Relaxed surfaces of PdCl2S6 (Cmce)

Miller indices refer to the conventional cell with roughly a = 7.1 Å, b = 8.9 Å, c = 14.6 Å. A slab's termination, or an adsorbate's site, needn't be the most stable one. Unless it was free, the lattice is the bulk crystal's, which may come from another functional.

A (010) slab (12 Cl, 6 Pd and 36 S atoms), relaxed in r2SCAN+rVV10 with the first 18 atoms held:
54
Lattice="7.0552 0 0 0 14.8269 0 0 0 26.7089" pbc="T T F"
Cl 3.528 0.184 11.762
Cl 0 7.229 11.762
S 1.853 10.108 12.297
S 5.203 10.108 12.297
S 1.675 12.132 12.297
S 5.38 12.132 12.297
S 0 2.288 13.126
S 3.528 5.125 13.126
Pd 0 0 13.354
Pd 3.528 7.413 13.354
S 3.528 9.702 13.583
S 0 12.539 13.583
S 1.675 2.695 14.412
S 5.38 2.695 14.412
S 1.853 4.719 14.412
S 5.203 4.719 14.412
Cl 0 7.597 14.947
Cl 3.528 14.643 14.947
Cl 0 7.489 7.169
Cl 3.528 14.751 7.169
S 1.642 10.124 8.314
S 5.413 10.124 8.314
S 1.886 12.116 8.314
S 5.17 12.116 8.314
S 3.528 2.302 9.217
S 0 5.111 9.217
Pd 3.528 0.015 9.46
Pd 0 7.398 9.46
S 0 9.707 9.608
S 3.528 12.534 9.608
S 1.872 2.702 10.481
S 5.183 2.702 10.481
S 1.655 4.711 10.481
S 5.4 4.711 10.481
Cl 3.528 7.586 11.042
Cl 0 14.654 11.042
Cl 0 0.173 15.667
Cl 3.528 7.241 15.667
S 1.655 10.115 16.228
S 5.4 10.115 16.228
S 1.872 12.125 16.228
S 5.183 12.125 16.228
S 3.528 2.293 17.101
S 0 5.12 17.101
Pd 0 7.429 17.249
Pd 3.528 14.811 17.249
S 0 9.715 17.492
S 3.528 12.525 17.492
S 1.886 2.711 18.395
S 5.17 2.711 18.395
S 1.642 4.703 18.395
S 5.413 4.703 18.395
Cl 3.528 0.076 19.54
Cl 0 7.337 19.54

A (021) slab (12 Cl, 6 Pd and 36 S atoms), relaxed in r2SCAN+rVV10 with the first 26 atoms held:
54
Lattice="7.0552 0 0 -3.5276 15.332 0 0 0 28.1867" pbc="T T F"
S -1.853 11.008 11.488
S 1.853 11.008 11.488
S 1.675 3.301 11.646
S 5.38 3.301 11.646
Cl 0 13.928 11.704
S 0 8.33 12.113
S 3.528 11.074 12.835
Cl 3.528 5.948 12.896
Pd 3.528 13.345 13.197
Cl 0 5.409 13.497
S 0 0.283 13.558
S 3.528 3.027 14.28
S -1.853 8.057 14.747
S 1.853 8.057 14.747
Cl 0 12.761 14.689
S 1.675 0.349 14.905
S 5.38 0.349 14.905
Pd 3.528 5.182 15.084
S -1.675 10.014 15.263
S 1.675 10.014 15.263
S 1.853 2.307 15.42
S 5.203 2.307 15.42
Cl 3.528 12.934 15.478
S 3.528 7.336 15.887
S 0 10.08 16.61
Cl 0 4.954 16.67
Cl 0 14.727 7.267
Cl 0 6.836 9.14
Pd 0 14.5 9.496
S 3.528 1.309 9.809
S 0 4.003 10.527
Cl 3.528 13.784 10.926
S -1.635 9.084 10.964
S 1.635 9.084 10.964
S 1.866 1.356 11.145
S 5.189 1.356 11.145
Pd 0 6.154 11.327
Pd 0 12.349 16.96
Cl 3.528 4.422 17.272
S 0 14.628 17.399
S 0 2.017 18.117
S 1.651 7.115 18.583
S 5.405 7.115 18.583
Pd 0 4.208 18.848
S -1.642 14.7 18.754
S 1.642 14.7 18.754
Cl 0 11.893 19.216
S 1.64 1.296 19.263
S 5.415 1.296 19.263
S -1.916 8.979 19.385
S 1.916 8.979 19.385
S 0 6.359 19.641
S 3.528 8.83 20.662
Cl 0 3.54 21.045
